Relaxed structures: Fm-3m SrCl2(111) on P42/mbc SeO2(100)

2 cells of SrCl2(111) on 1 of SeO2(100), with [10-1] along [001]; the film is strained by +2.8% and −3.3% in the plane and +0.7% along its normal. The learned potential PET-MAD placed the film on the substrate, for up to three pairs of terminations. DFT then relaxed up to 6 Å on each side of the interface, with the rest of the substrate held and the rest of the film rigid, and the same atoms of each slab alone.

The interface (20 Cl, 40 O, 20 Se and 10 Sr atoms), relaxed in r2SCAN+rVV10:
90
Lattice="5.0592 0 0 0 8.2437 0 0 0 56" pbc="T T F"
O 5.044 2.524 7.504
Se 5.049 2.302 9.077
O 1.252 0.961 9.263
O 3.795 0.953 9.277
O 2.537 3.682 9.435
Se 2.529 5.262 9.794
Se 2.516 1.068 10.5
O 1.21 5.241 11.003
O 3.812 5.259 11.048
O 2.512 7.723 10.96
Se 5.05 6.588 11.184
O 5.055 1.466 11.847
O 0.01 6.756 12.794
Se 5.058 1.723 13.451
O 1.27 3.013 13.511
O 3.791 3.016 13.514
O 2.53 0.502 13.8
Se 2.53 7.13 14.084
Se 2.53 3.008 14.802
O 2.53 4.624 15.087
Se 0 5.824 15.39
O 1.265 7.114 15.374
O 3.794 7.114 15.374
O 0 2.704 16.002
O 0 5.539 17.007
O 1.265 1.13 17.634
O 3.794 1.13 17.634
Se 0 2.42 17.618
O 2.53 3.619 17.922
Se 2.53 5.236 18.206
Se 2.53 1.114 18.924
O 2.53 7.741 19.208
O 1.265 5.252 19.496
O 3.794 5.252 19.496
Se 0 6.542 19.512
O 0 1.418 20.123
O 0 6.826 21.128
Se 0 1.702 21.74
O 1.265 2.992 21.756
O 3.794 2.992 21.756
O 2.53 0.502 22.044
Se 2.53 7.13 22.328
Se 2.53 3.008 23.046
O 2.529 4.615 23.32
Se 0 5.827 23.614
O 1.266 7.116 23.609
O 3.794 7.117 23.608
O 0.009 2.521 24.394
O 0.001 5.53 25.213
Se 0.013 2.432 26.023
O 2.596 3.739 26.136
O 1.291 1.171 26.236
O 3.807 1.157 26.253
Se 2.577 5.346 26.415
Se 2.544 1.372 27.544
O 1.279 5.347 27.638
O 3.816 5.401 27.714
Se 0.044 6.662 27.791
O 2.528 8.074 28.11
Cl 5.055 1.81 29.165
O 0.079 6.822 29.401
Cl 2.382 4.718 30.457
Sr 2.191 7.5 30.9
Sr 4.905 3.674 31.342
Cl 2.371 1.89 32.116
Cl 4.79 6.536 32.264
Cl 4.853 3.389 34.202
Cl 2.283 7.471 34.272
Sr 2.304 2.011 35.236
Sr 4.833 6.133 35.236
Cl 4.832 0.667 36.26
Cl 2.303 4.788 36.26
Cl 2.304 1.983 38.259
Cl 4.834 6.105 38.259
Sr 4.833 0.637 39.284
Sr 2.304 4.759 39.284
Cl 4.832 3.415 40.308
Cl 2.303 7.536 40.308
Cl 4.834 0.609 42.307
Cl 2.304 4.731 42.307
Sr 4.833 3.385 43.332
Sr 2.304 7.507 43.332
Cl 2.3 2.029 44.347
Cl 4.83 6.151 44.347
Cl 4.838 3.275 46.337
Cl 2.308 7.396 46.337
Sr 2.305 1.928 47.349
Sr 4.835 6.05 47.349
Cl 4.839 0.546 48.47
Cl 2.31 4.668 48.47

The strained slab of Fm-3m SrCl2(111) alone (20 Cl and 10 Sr atoms), relaxed in r2SCAN+rVV10:
30
Lattice="5.0592 0 0 0 8.2437 0 0 0 32" pbc="T T F"
Cl 4.853 0.836 6.817
Cl 2.327 4.956 6.817
Sr 4.849 3.578 7.937
Sr 2.32 7.7 7.937
Cl 2.322 2.233 8.95
Cl 4.849 6.356 8.948
Cl 4.85 3.481 10.935
Cl 2.323 7.603 10.932
Sr 2.323 2.122 11.948
Sr 4.852 6.244 11.948
Cl 4.852 0.777 12.973
Cl 2.322 4.899 12.973
Cl 2.324 2.093 14.972
Cl 4.853 6.215 14.972
Sr 4.852 0.748 15.996
Sr 2.323 4.87 15.996
Cl 4.852 3.525 17.021
Cl 2.322 7.647 17.021
Cl 4.853 0.719 19.02
Cl 2.324 4.841 19.02
Sr 4.852 3.496 20.044
Sr 2.323 7.617 20.044
Cl 2.319 2.139 21.06
Cl 4.849 6.261 21.06
Cl 4.857 3.385 23.05
Cl 2.328 7.506 23.05
Sr 2.324 2.038 24.062
Sr 4.854 6.16 24.062
Cl 4.859 0.657 25.183
Cl 2.329 4.778 25.183
